Relaxed surfaces of PbMg2O4 (Fd-3m)

Miller indices refer to the conventional cell with roughly a = 8.7 Å. A slab's termination, or an adsorbate's site, needn't be the most stable one. Unless it was free, the lattice is the bulk crystal's, which may come from another functional.

A (100) slab (12 Mg, 24 O and 6 Pb atoms), relaxed in r2SCAN with the first 14 atoms held:
42
Lattice="6.1782 0 0 0 6.1782 0 0 0 26.539" pbc="T T F"
Pb 4.634 3.089 11.579
O 0.149 0 12.565
O 2.94 0 12.565
Mg 1.545 1.545 12.671
Mg 1.545 4.634 12.671
O 0.149 3.089 12.776
O 2.94 3.089 12.776
Pb 4.634 0 13.763
O 1.545 1.693 14.75
O 1.545 4.485 14.75
Mg 0 3.089 14.855
Mg 3.089 3.089 14.855
O 4.634 1.693 14.96
O 4.634 4.485 14.96
Pb 1.545 0 7.056
O 3.265 3.089 8.146
O 6.002 3.089 8.146
O 3.246 0 8.347
O 6.021 0 8.347
Mg 4.634 1.568 8.417
Mg 4.634 4.61 8.417
Pb 1.545 3.089 9.327
O 4.634 1.384 10.409
O 4.634 4.795 10.409
Mg 0.019 0 10.468
Mg 3.07 0 10.468
O 1.545 1.408 10.568
O 1.545 4.77 10.568
Pb 1.545 0 15.893
O 3.267 3.089 17.013
O 6 3.089 17.013
O 3.215 0 17.076
O 6.052 0 17.076
Mg 4.634 1.513 17.051
Mg 4.634 4.665 17.051
Pb 1.545 3.089 18.217
Mg 0.212 0 19.099
Mg 2.877 0 19.099
O 4.634 0.791 19.193
O 4.634 5.387 19.193
O 1.545 1.387 19.334
O 1.545 4.791 19.334

A (100) slab (24 Mg, 48 O and 12 Pb atoms), relaxed in r2SCAN:
84
Lattice="8.7372 0 0 0 8.7372 0 0 0 27.5259" pbc="T T F"
Pb 1.092 7.645 7.078
O 2.033 2.291 8.161
O 0.151 4.262 8.161
O 6.446 6.705 8.162
O 4.476 8.586 8.162
O 8.62 0.118 8.383
O 6.845 1.894 8.424
Mg 0.051 2.247 8.43
Mg 2.134 4.306 8.43
O 4.077 4.659 8.424
O 2.302 6.435 8.383
Mg 4.431 6.603 8.429
Mg 6.491 8.687 8.429
Pb 3.304 1.12 9.289
Pb 7.617 5.432 9.289
O 6.665 0.09 10.443
O 8.649 2.075 10.445
O 2.272 4.478 10.445
O 4.257 6.463 10.443
Mg 6.555 2.184 10.455
Mg 4.366 4.369 10.455
O 0.085 6.639 10.547
Mg 2.173 6.563 10.486
Mg 0.012 8.727 10.486
O 2.099 8.651 10.547
O 4.476 2.291 10.556
O 6.445 4.262 10.556
Pb 1.092 3.276 11.643
Pb 5.461 7.645 11.637
Mg 2.194 0.008 12.645
O 6.447 2.292 12.56
O 4.475 4.261 12.56
Mg 8.727 6.545 12.645
O 2.072 6.664 12.569
O 0.112 8.626 12.569
Mg 4.369 2.182 12.65
Mg 6.553 4.37 12.65
O 4.259 0.116 12.795
O 2.303 2.072 12.796
O 8.618 4.481 12.796
O 6.662 6.437 12.795
Pb 7.643 1.092 13.763
Pb 3.278 5.461 13.763
O 2.303 0.112 14.73
O 4.259 2.068 14.731
O 6.662 4.485 14.731
O 8.618 6.441 14.73
Mg 4.369 0.002 14.876
Mg 2.194 2.176 14.88
Mg 8.727 4.377 14.88
Mg 6.553 6.551 14.876
O 0.112 2.295 14.957
O 2.072 4.258 14.957
O 4.475 6.661 14.966
O 6.447 8.63 14.966
Pb 5.461 3.276 15.889
Pb 1.092 7.645 15.882
Mg 0.012 2.194 17.04
O 2.099 2.271 16.979
O 0.085 4.282 16.979
Mg 2.173 4.359 17.04
O 6.445 6.66 16.97
O 4.476 8.631 16.97
Mg 6.555 0.001 17.071
O 8.649 0.11 17.081
O 6.665 2.094 17.082
O 4.257 4.459 17.082
O 2.272 6.443 17.081
Mg 4.366 6.552 17.071
Pb 3.304 1.064 18.237
Pb 7.617 5.489 18.237
O 6.845 0.291 19.101
O 8.62 2.066 19.143
Mg 6.491 2.234 19.097
Mg 4.431 4.319 19.097
O 2.302 4.487 19.143
O 4.077 6.262 19.101
Mg 2.134 6.615 19.096
Mg 0.051 8.675 19.096
O 4.476 2.336 19.364
O 6.446 4.217 19.364
O 0.151 6.66 19.365
O 2.033 8.63 19.365
Pb 1.092 3.276 20.448

A (311) slab (32 Mg, 64 O and 16 Pb atoms), relaxed in r2SCAN:
112
Lattice="10.7009 0 0 3.567 11.8303 0 0 0 24.9575" pbc="T T F"
Mg 6.438 6.129 7.516
O 7.459 1.382 7.666
O 7.235 4.449 7.727
O 8.039 7.077 7.737
O 9.926 9.5 7.673
O 2.691 7.286 7.835
O 0.896 1.314 7.868
O 1.951 4.247 8.088
Pb 9.63 1.774 8.24
O 3.755 10.169 8.174
Pb 11.499 7.978 8.265
Mg 2.492 2.444 8.524
Mg 8.855 5.391 8.567
Mg 3.312 5.486 8.565
Mg 4.233 8.385 8.603
Mg 10.921 11.223 8.633
Mg 5.224 11.353 8.562
Pb 6.326 2.869 8.738
O 5.115 6.52 8.838
Pb 8.185 8.877 8.776
O 3.381 0.606 8.883
O 4.337 3.504 8.988
O 6.187 9.458 9.031
O 9.704 3.651 9.171
O 10.536 6.364 9.179
O 8.972 0.305 9.508
O 11.781 9.569 9.519
Mg 11.553 4.561 9.703
Mg 13.518 10.452 9.937
O 9.905 11.522 10.341
O 1.823 2.838 10.423
O 2.651 5.531 10.463
O 8.118 5.626 10.456
O 3.754 8.659 10.537
O 4.563 11.382 10.5
O 7.196 2.651 10.649
Pb 4.354 0.297 10.695
O 9.05 8.579 10.681
Pb 6.154 6.216 10.782
Mg 3.534 3.762 11.097
Mg 8.862 3.764 11.124
Mg 9.802 6.735 11.149
Mg 7.998 0.792 11.218
Mg 5.433 9.666 11.168
Mg 10.725 9.689 11.245
Pb 0.825 1.361 11.476
O 10.551 4.874 11.539
Pb 2.681 7.255 11.631
O 12.394 10.789 11.74
O 4.424 2.036 11.842
O 9.584 1.979 11.846
O 5.219 4.726 11.855
O 11.411 7.818 11.9
O 6.293 7.939 11.908
O 7.114 10.626 11.895
Mg 6.19 2.939 12.45
Mg 8.078 8.891 12.507
O 7.975 3.891 13.049
O 7.154 1.204 13.062
O 2.856 4.012 13.058
O 9.049 7.105 13.103
O 9.844 9.794 13.115
O 4.684 9.851 13.112
O 1.874 1.042 13.218
Pb 11.587 4.575 13.326
O 3.717 6.957 13.419
Pb 13.443 10.469 13.482
Mg 3.543 2.142 13.713
Mg 6.27 11.038 13.74
Mg 8.834 2.164 13.79
Mg 4.466 5.095 13.809
Mg 5.406 8.067 13.833
Mg 10.734 8.068 13.861
Pb 8.114 5.614 14.175
O 5.218 3.252 14.276
O 7.072 9.179 14.309
Pb 9.914 11.534 14.262
O 10.514 3.171 14.421
O 9.705 0.448 14.457
O 6.15 6.204 14.502
O 11.617 6.3 14.495
O 12.445 8.993 14.535
O 4.363 0.308 14.617
Mg 0.75 1.378 15.021
Mg 2.715 7.269 15.254
O 2.487 2.262 15.438
O 5.296 11.526 15.449
O 3.732 5.466 15.779
O 4.564 8.179 15.787
O 8.081 2.372 15.926
O 9.931 8.326 15.97
O 9.153 5.31 16.119
O 10.886 11.224 16.074
Pb 6.082 2.953 16.181
Pb 7.942 8.962 16.219
Mg 3.347 0.608 16.324
Mg 9.044 0.477 16.396
Mg 10.035 3.445 16.354
Mg 10.956 6.345 16.392
Mg 5.413 6.44 16.39
Mg 11.776 9.386 16.434
Pb 2.769 3.852 16.692
Pb 4.638 10.056 16.718
O 10.513 1.662 16.783
O 12.317 7.583 16.87
O 11.577 4.544 17.122
O 13.372 10.516 17.09
O 6.229 4.753 17.221
O 7.033 7.381 17.231
O 4.342 2.33 17.285
O 6.808 10.449 17.292
Mg 7.829 5.701 17.441

A (310) slab (32 Mg, 64 O and 16 Pb atoms), relaxed in r2SCAN:
112
Lattice="8.7372 0 0 0 13.8148 0 0 0 25.605" pbc="T T F"
O 6.66 10.102 7.001
O 6.612 2.698 7.178
Mg 4.765 2.845 7.575
O 4.598 4.72 7.749
O 8.398 12.881 7.661
Mg 6.67 4.796 7.977
Mg 6.429 11.849 7.976
Pb 7.706 1.144 8.067
O 8.554 5.014 8.145
Pb 5.868 8.731 8.185
O 4.485 11.876 8.213
O 2.295 0.243 8.622
O 6.654 6.852 8.59
O 2.076 7.082 8.573
Mg 0.076 6.836 8.733
O 6.196 13.773 8.802
Mg 4.209 13.677 8.859
O 4.191 1.97 9.167
Pb 3.293 5.557 9.181
O 0.088 8.832 9.202
Pb 1.087 12.513 9.218
Mg 2.121 8.893 9.408
O 4.202 9.034 9.425
Mg 2.191 1.992 9.533
O 0.169 2.093 9.46
Mg 0.051 4.145 9.899
O 6.504 11.098 9.922
O 2.159 3.977 10.012
O 6.628 4.231 9.953
O 2.127 10.886 10.008
Mg 4.283 11.042 9.971
O 8.616 6.123 10.659
Mg 6.528 6.22 10.669
Mg 6.515 13.074 10.745
Pb 5.439 2.738 10.758
O 4.456 6.262 10.782
Pb 7.775 9.669 10.774
O 4.415 13.003 10.752
O 8.618 13.167 10.83
Mg 8.727 1.351 11.422
O 6.452 8.173 11.412
Mg 4.358 8.274 11.354
O 2.258 8.436 11.391
O 6.635 1.217 11.484
O 2.085 1.497 11.464
O 0.124 3.364 11.873
O 4.213 10.279 11.926
Mg 2.173 3.487 12.09
Pb 1.057 6.917 12.163
Mg 2.17 10.362 12.158
O 4.233 3.51 12.251
O 0.126 10.434 12.339
Pb 3.266 13.795 12.271
O 6.403 5.68 12.676
O 6.659 12.553 12.736
Mg 4.351 5.527 12.768
Mg 8.72 12.432 12.837
O 2.29 5.406 12.869
O 2.035 12.279 12.929
Pb 7.635 4.164 13.334
O 4.494 7.525 13.266
O 8.602 0.634 13.354
Mg 6.538 7.597 13.447
Pb 5.425 11.042 13.442
Mg 6.542 0.657 13.515
O 4.493 0.781 13.732
O 8.582 7.681 13.679
O 6.454 2.647 14.141
O 2.266 2.927 14.121
Mg 4.358 2.794 14.183
O 6.627 9.523 14.214
O 2.084 9.786 14.193
Mg 8.727 9.685 14.251
Pb 1.07 1.406 14.847
O 4.25 4.792 14.775
Pb 3.406 8.29 14.831
O 0.087 11.698 14.823
Mg 2.146 4.885 14.86
O 0.047 4.956 14.853
Mg 2.16 11.739 14.936
O 4.248 11.837 14.946
O 6.527 0.167 15.593
Mg 8.651 6.917 15.634
O 6.495 7.073 15.597
Mg 4.42 -0.001 15.706
O 2.136 6.861 15.683
O 2.259 13.728 15.652
O 4.538 2.051 16.145
Mg 6.56 2.152 16.072
O 8.571 8.925 16.18
Mg 6.489 9.067 16.197
O 8.56 2.174 16.439
Pb 5.455 5.446 16.387
O 4.457 9.127 16.403
Pb 7.662 12.402 16.424
Mg 8.578 4.282 16.746
O 1.827 4.186 16.803
Mg 4.445 11.124 16.872
O 6.664 3.902 16.983
O 6.445 10.878 17.032
O 2.285 11.107 17.015
O 0.117 6.084 17.392
Pb 1.5 9.228 17.42
Pb 3.337 3 17.538
O 4.185 12.945 17.46
Mg 2.061 6.11 17.629
Mg 2.301 13.163 17.628
O 4.03 5.078 17.944
O 0.229 13.239 17.856
Mg 0.397 1.299 18.03
O 2.244 1.447 18.427
O 2.292 7.857 18.604

A (210) slab (24 Mg, 48 O and 12 Pb atoms), relaxed in r2SCAN with the first 34 atoms held:
84
Lattice="8.7372 0 0 -4.3686 9.7685 0 0 0 26.3306" pbc="T T F"
O 0.105 8.745 11.023
O 6.658 4.049 11.117
O 2.079 3.766 11.212
Mg 0 3.907 11.165
Mg 2.184 8.792 11.165
O 4.263 8.839 11.306
Pb 5.461 2.442 11.653
O -0.105 5.814 12
Mg 0 0.977 12.141
O 2.079 1.118 12.094
Mg -2.184 5.861 12.141
O 6.658 0.836 12.188
O 4.474 5.908 12.283
Pb -1.092 9.28 12.63
O 0.105 2.883 12.977
Mg 2.184 2.931 13.118
Mg 4.369 7.815 13.118
O 2.29 7.956 13.071
O -2.29 7.674 13.165
O 4.263 2.978 13.26
Pb 1.092 6.35 13.607
O 6.448 5.026 14.048
O 4.263 9.721 13.954
Mg 6.553 0 14.095
O 2.29 4.743 14.142
Mg 4.369 4.884 14.095
O 4.474 0.047 14.236
Pb -1.092 3.419 14.583
O 4.474 6.791 14.931
O 2.29 2.095 15.025
O 6.448 1.812 15.119
Mg 4.369 1.954 15.072
Mg -2.184 6.838 15.072
O -0.105 6.885 15.213
O 2.379 6.43 6.948
Pb 1.5 5.019 8.011
O 4.044 9.06 8.101
O 6.413 2.977 8.178
Mg 2.144 8.012 8.195
O 2.384 3.167 8.27
Mg 4.39 3.112 8.439
O 0.19 7.915 8.427
Pb 7.63 1.336 8.754
O 4.589 4.928 9.068
O 2.321 0.237 9.205
Mg 6.576 4.811 9.241
O -0.136 4.944 9.293
Mg -0.133 9.662 9.289
O 1.85 9.735 9.325
Pb -3.282 8.438 9.591
O 4.234 1.938 10.019
O 2.134 6.876 9.979
Mg 2.151 2.007 10.103
O -2.164 6.732 10.135
Mg -0.062 6.894 10.108
O 0.099 2.013 10.307
Pb 3.356 5.34 10.691
Pb 1.086 0.508 15.547
O 4.27 3.822 15.937
Mg 2.169 3.906 16.007
O -2.127 8.672 16.14
Mg 0.048 8.722 16.131
O 2.157 8.93 16.063
O 0.088 4.017 16.156
Pb 3.362 7.315 16.623
O 4.546 0.913 16.895
Mg 6.558 1.021 16.915
O -0.188 0.991 17.248
O 2.257 5.655 17.195
O -2.168 5.945 17.163
Mg 0.044 5.877 17.299
Pb 5.459 4.246 17.63
O 1.868 2.804 17.777
O -0.167 7.733 17.811
Mg -0.136 3.036 17.891
Mg -2.059 7.838 18.019
O 6.671 2.637 18.061
O 4.572 7.856 18.268
Pb 3.375 1.578 18.449
Mg -3.973 9.687 18.702
Mg 2.166 4.504 18.815
O 0.276 4.66 18.877
O 4.012 3.626 19.146
O -2.135 9.745 19.158
